Relaxed structures from a DFT study of these cases:
- perovskite SrZrO3 with 2 Ba for Sr in 8 formula units; one quasi-random cell, stress-free
- perovskite BaZrO3; stress-free

They can include metastable forms, forms that only their symmetry keeps from distorting, and reference structures, such as a clean host or a free molecule. Many lattices were held, and may come from another functional. Learned potentials proposed many of the starting structures, and made any amorphous part.

A crystal, started in the perovskite structure (BaSr3Zr4O12), loosely relaxed in PBEsol with the lattice free:
{"group": "P4_2mc", "cell": {"a": 8.217, "c": 8.256}, "sites": [["Ba", "2b", 0.5, 0.5, 0.4923], ["O", "4d", 0, 0.2, 0.2812], ["O", "4d", 0, 0.2884, 0.7195], ["O", "4e", 0.212, 0.5, 0.284], ["O", "4e", 0.2808, 0.5, 0.7339], ["O", "8f", 0.2166, 0.2748, 0.004], ["Sr", "2a", 0, 0, 0.0194], ["Sr", "2c", 0, 0.5, 0.5052], ["Sr", "2c", 0, 0.5, 0.9864], ["Zr", "8f", 0.2464, 0.2484, 0.2529]]}

A crystal, started in the perovskite structure (BaSr3Zr4O12), loosely relaxed in PBEsol with the lattice free:
{"group": "Pm", "cell": {"a": 8.235, "b": 8.213, "c": 8.236, "beta": 90.2}, "sites": [["Ba", "1a", 0.0061, 0, 0.9927], ["Ba", "1a", 0.0101, 0, 0.4941], ["O", "1a", 0.2203, 0, 0.2266], ["O", "1a", 0.2816, 0, 0.7917], ["O", "1a", 0.7065, 0, 0.722], ["O", "1a", 0.7714, 0, 0.2824], ["O", "1b", 0.2225, 0.5, 0.7021], ["O", "1b", 0.2998, 0.5, 0.2829], ["O", "1b", 0.7204, 0.5, 0.2053], ["O", "1b", 0.7938, 0.5, 0.7742], ["O", "2c", 0.2233, 0.2944, 0.0019], ["O", "2c", 0.2854, 0.2157, 0.5018], ["O", "2c", 0.4994, 0.2944, 0.7812], ["O", "2c", 0.4998, 0.213, 0.2182], ["O", "2c", 0.7185, 0.287, 0.4995], ["O", "2c", 0.772, 0.2195, 0.9992], ["O", "2c", 0.9999, 0.2229, 0.7253], ["O", "2c", 0, 0.2885, 0.2773], ["Sr", "1a", 0.5067, 0, 0.4814], ["Sr", "1a", 0.5156, 0, 0.995], ["Sr", "1b", 0.4832, 0.5, 0.0119], ["Sr", "1b", 0.4883, 0.5, 0.5213], ["Sr", "1b", 0.9827, 0.5, 0.5131], ["Sr", "1b", 0.9888, 0.5, 0.0131], ["Zr", "2c", 0.2513, 0.2522, 0.7521], ["Zr", "2c", 0.252, 0.253, 0.2522], ["Zr", "2c", 0.7465, 0.2521, 0.7508], ["Zr", "2c", 0.7469, 0.2529, 0.25]]}

A crystal, started in the perovskite structure (BaSr3Zr4O12), relaxed in PBEsol with the lattice free:
{"group": "P2_1/m", "cell": {"a": 8.223, "b": 8.21, "c": 8.249, "beta": 90.18}, "sites": [["Ba", "2e", 0.0068, 0.25, 0.9916], ["O", "2e", 0.21, 0.25, 0.2365], ["O", "2e", 0.2144, 0.75, 0.7094], ["O", "2e", 0.2848, 0.25, 0.7843], ["O", "2e", 0.3013, 0.75, 0.2754], ["O", "4f", 0.0012, 0.5366, 0.2817], ["O", "4f", 0.2312, 0.5288, 0.0012], ["O", "4f", 0.2852, 0.0337, 0.501], ["O", "4f", 0.4987, 0.547, 0.7771], ["Sr", "2e", 0.0188, 0.25, 0.4894], ["Sr", "2e", 0.4881, 0.75, 0.0087], ["Sr", "2e", 0.492, 0.75, 0.519], ["Zr", "4f", 0.2518, 0.5001, 0.7483], ["Zr", "4f", 0.2538, 0.5006, 0.2528]]}

A crystal, started in the perovskite structure (BaSr3Zr4O12), relaxed in r2SCAN+rVV10 with the lattice free:
{"group": "P2_1/m", "cell": {"a": 8.244, "b": 8.235, "c": 8.275, "beta": 90.07}, "sites": [["Ba", "2e", 0.0058, 0.25, 0.9928], ["O", "2e", 0.2114, 0.25, 0.2379], ["O", "2e", 0.2149, 0.75, 0.7118], ["O", "2e", 0.2859, 0.25, 0.7801], ["O", "2e", 0.2991, 0.75, 0.2738], ["O", "4f", 0.001, 0.5354, 0.281], ["O", "4f", 0.2325, 0.5261, 0.001], ["O", "4f", 0.2845, 0.031, 0.5008], ["O", "4f", 0.4989, 0.5459, 0.7762], ["Sr", "2e", 0.0166, 0.25, 0.4902], ["Sr", "2e", 0.4902, 0.75, 0.0081], ["Sr", "2e", 0.4931, 0.75, 0.5165], ["Zr", "4f", 0.2521, 0.5002, 0.748], ["Zr", "4f", 0.2538, 0.5004, 0.2528]]}

A crystal, started in the perovskite structure (BaSr3Zr4O12), relaxed in LDA with the lattice free:
{"group": "P2_1/m", "cell": {"a": 8.155, "b": 8.141, "c": 8.184, "beta": 90.19}, "sites": [["Ba", "2e", 0.0075, 0.25, 0.9911], ["O", "2e", 0.2088, 0.25, 0.2361], ["O", "2e", 0.213, 0.75, 0.7071], ["O", "2e", 0.2849, 0.25, 0.7863], ["O", "2e", 0.3041, 0.75, 0.2763], ["O", "4f", 0.0015, 0.5376, 0.2833], ["O", "4f", 0.2306, 0.5304, 0.0013], ["O", "4f", 0.2872, 0.0354, 0.5012], ["O", "4f", 0.4984, 0.5491, 0.7784], ["Sr", "2e", 0.0207, 0.25, 0.4888], ["Sr", "2e", 0.4872, 0.75, 0.0095], ["Sr", "2e", 0.4909, 0.75, 0.5207], ["Zr", "4f", 0.2516, 0.5002, 0.7482], ["Zr", "4f", 0.2543, 0.5008, 0.253]]}
